Relaxed structures: R-3c GaF3(01-12) on R-3c AlF3(01-12)

1 cell of GaF3(01-12) on 1 of AlF3(01-12), with [2-1-10] along [2-1-10]; the film is strained by −0.7% and −4.0% in the plane and +0.2% along its normal. The learned potential PET-MAD placed the film on the substrate, for up to three pairs of terminations. DFT then relaxed up to 6 Å on each side of the interface, with the rest of the substrate held and the rest of the film rigid, and the same atoms of each slab alone.

The interface (12 Al, 72 F and 12 Ga atoms), relaxed in r2SCAN+rVV10:
96
Lattice="4.7951 0 0 0 4.9969 0 0 0 56" pbc="T T F"
F 4.311 1.122 6.984
F 1.106 4.502 8.31
F 1.519 2.048 8.364
Al 0.034 0.986 8.565
Al 2.393 3.463 8.914
F 3.426 4.879 9.027
F 3.85 2.482 9.076
F 0.468 0.884 10.419
F 1.852 3.39 10.558
F 3.352 1.811 11.86
F 3.835 4.304 11.857
Al 0.007 0.793 12.179
Al 2.402 3.288 12.258
F 0.957 2.273 12.576
F 1.441 4.771 12.576
F 4.311 0.692 13.955
F 2.882 3.191 13.955
F 1.441 1.61 15.334
F 0.957 4.108 15.334
Al 0 0.593 15.684
Al 2.398 3.092 15.684
F 3.839 2.075 16.033
F 3.354 4.573 16.033
F 0.484 0.494 17.412
F 1.913 2.993 17.412
F 3.354 1.412 18.791
F 3.839 3.911 18.791
Al 0 0.395 19.141
Al 2.398 2.894 19.141
F 0.957 1.877 19.49
F 1.441 4.376 19.49
F 4.311 0.297 20.869
F 2.882 2.795 20.869
F 1.443 1.208 22.245
F 0.953 3.709 22.245
Al 4.794 0.195 22.602
Al 2.394 2.693 22.601
F 3.84 1.68 22.951
F 3.348 4.178 22.951
F 0.499 0.092 24.331
F 1.9 2.594 24.331
F 3.355 1.009 25.683
F 3.836 3.505 25.682
Al 2.4 2.486 26.058
Al 4.79 4.985 26.057
F 0.966 1.459 26.436
F 1.427 3.957 26.432
F 2.965 2.38 27.772
F 4.224 4.888 27.771
F 1.584 0.563 29.068
F 0.819 3.061 29.069
Ga 2.394 2.169 29.558
Ga 0.007 4.667 29.555
F 3.958 1.258 30.048
F 3.236 3.761 30.049
F 1.749 1.981 31.328
F 0.644 4.474 31.326
F 3.236 0.19 32.583
F 3.961 2.684 32.583
Ga 2.4 1.778 33.093
Ga 4.793 4.274 33.093
F 0.844 0.86 33.595
F 1.558 3.364 33.598
F 3.06 1.601 34.856
F 4.123 4.099 34.855
F 0.845 2.353 36.114
F 1.557 4.846 36.103
Ga 2.397 1.429 36.626
Ga 0.001 3.932 36.624
F 3.956 0.518 37.138
F 3.241 3.011 37.135
F 1.726 1.253 38.395
F 0.663 3.751 38.396
F 3.955 2 39.643
F 3.242 4.503 39.654
Ga 2.398 1.085 40.164
Ga 0 3.58 40.166
F 0.844 0.164 40.674
F 1.558 2.669 40.678
F 3.06 0.905 41.936
F 4.123 3.404 41.935
F 0.845 1.657 43.194
F 1.557 4.151 43.183
Ga 2.385 0.732 43.748
Ga 4.785 3.244 43.66
F 3.246 2.323 44.214
F 3.958 4.819 44.221
F 0.736 3.051 45.38
F 1.773 0.545 45.548
F 3.209 3.734 46.745
F 3.901 1.328 46.759
Ga 0.019 2.882 47.061
Ga 2.372 0.345 47.417
F 1.382 1.925 47.843
F 0.753 4.387 47.779
F 3.09 0.148 48.999

The strained slab of R-3c GaF3(01-12) alone (36 F and 12 Ga atoms), relaxed in r2SCAN+rVV10:
48
Lattice="4.7951 0 0 0 4.9969 0 0 0 34.56" pbc="T T F"
F 4.107 4.86 6.675
F 1.016 3.084 7.827
F 1.647 0.624 7.898
Ga 0.027 4.665 8.257
Ga 2.379 2.132 8.613
F 3.984 1.278 8.924
F 3.292 3.684 8.915
F 0.624 4.463 10.125
F 1.663 1.961 10.294
F 3.237 0.192 11.454
F 3.948 2.685 11.462
Ga 0.012 4.275 11.928
Ga 2.408 1.769 12.016
F 0.843 0.855 12.48
F 1.558 3.36 12.484
F 3.06 1.596 13.742
F 4.123 4.095 13.741
F 0.845 2.348 15
F 1.557 4.842 14.989
Ga 2.397 1.425 15.511
Ga 0 3.927 15.51
F 3.955 0.513 16.024
F 3.241 3.006 16.02
F 1.726 1.248 17.281
F 0.663 3.746 17.282
F 3.955 1.995 18.529
F 3.242 4.498 18.54
Ga 2.398 1.081 19.05
Ga 4.795 3.575 19.052
F 0.843 0.159 19.56
F 1.558 2.664 19.564
F 3.06 0.9 20.822
F 4.123 3.399 20.821
F 0.845 1.652 22.079
F 1.557 4.146 22.069
Ga 4.785 3.239 22.546
Ga 2.385 0.728 22.634
F 3.246 2.318 23.1
F 3.958 4.814 23.107
F 0.736 3.046 24.266
F 1.773 0.54 24.434
F 3.901 1.323 25.645
F 3.209 3.729 25.631
Ga 0.019 2.877 25.947
Ga 2.372 0.341 26.303
F 1.381 1.92 26.729
F 0.753 4.382 26.665
F 3.09 0.143 27.885
